Relaxed point defects in ZnSnSb2 (I-42d)

Each is one defect in a periodic cell, named by the atoms that it adds and removes. Nearby atoms may have rearranged, and its site needn't be the most stable one. Unless it was free, the lattice is the bulk crystal's, which may come from another functional.

One Zn vacancy (Sb32Sn16Zn15), relaxed in r2SCAN:
63
Lattice="-12.6233 0 0 0 -12.6233 0 18.9349 18.9349 12.6679" pbc="T T T"
Sn -9.527 -9.508 0.043
Zn -6.314 -6.312 0
Sn -3.102 -3.116 0.043
Zn -6.314 0 0.009
Sb -1.287 -1.394 1.406
Sb 1.282 1.392 1.406
Sb -7.74 -7.896 1.581
Sb -1.41 -7.916 1.571
Sb -4.888 -4.728 1.581
Sb 1.405 -4.709 1.571
Sb -7.75 -1.572 1.59
Sb -4.878 1.572 1.59
Zn -0.062 -3.065 3.078
Sn -3.112 -0.056 3.129
Sn 3.107 0.056 3.129
Zn 0.058 3.064 3.077
Sn -3.142 -6.317 3.16
Sn 3.137 -6.306 3.16
Zn -6.323 -3.156 3.162
Zn -6.306 3.155 3.162
Sb -1.564 -4.541 4.724
Sb -4.735 -1.75 4.748
Sb 1.573 -1.742 4.72
Sb -1.577 1.741 4.721
Sb 4.729 1.75 4.748
Sb 1.559 4.541 4.723
Sb 4.726 -4.573 4.754
Sb -4.73 4.572 4.754
Zn 3.136 -3.152 6.333
Sn -0.002 -0.001 6.317
Sn 6.309 0 6.334
Zn -3.14 3.151 6.333
Zn 3.157 3.174 6.334
Sn -0.002 6.311 6.334
Sn 6.309 6.311 6.35
Zn 9.46 9.45 6.335
Sb 1.737 1.583 7.913
Sb 8.058 1.58 7.919
Sb 4.567 4.736 7.947
Sb 10.851 4.75 7.944
Sb 1.767 7.874 7.943
Sb 8.05 7.887 7.947
Sb 4.559 11.044 7.919
Sb 10.881 11.04 7.913
Sn 6.365 3.202 9.538
Sn 12.626 3.171 9.507
Sn 6.253 9.421 9.538
Sn 12.615 9.451 9.507
Zn 3.154 12.632 9.506
Zn 9.464 12.615 9.506
Zn 9.374 6.252 9.589
Zn 3.244 6.371 9.589
Sb 14.224 4.903 11.096
Sb 11.018 7.72 11.097
Sb 7.881 11.187 11.077
Sb 14.205 11.197 11.087
Sb 11.037 14.049 11.087
Sb 4.737 14.059 11.078
Sb 7.703 5.026 11.261
Sb 4.916 7.596 11.261
Sn 15.817 9.411 12.625
Sn 9.424 15.835 12.625
Zn 6.309 12.622 12.659
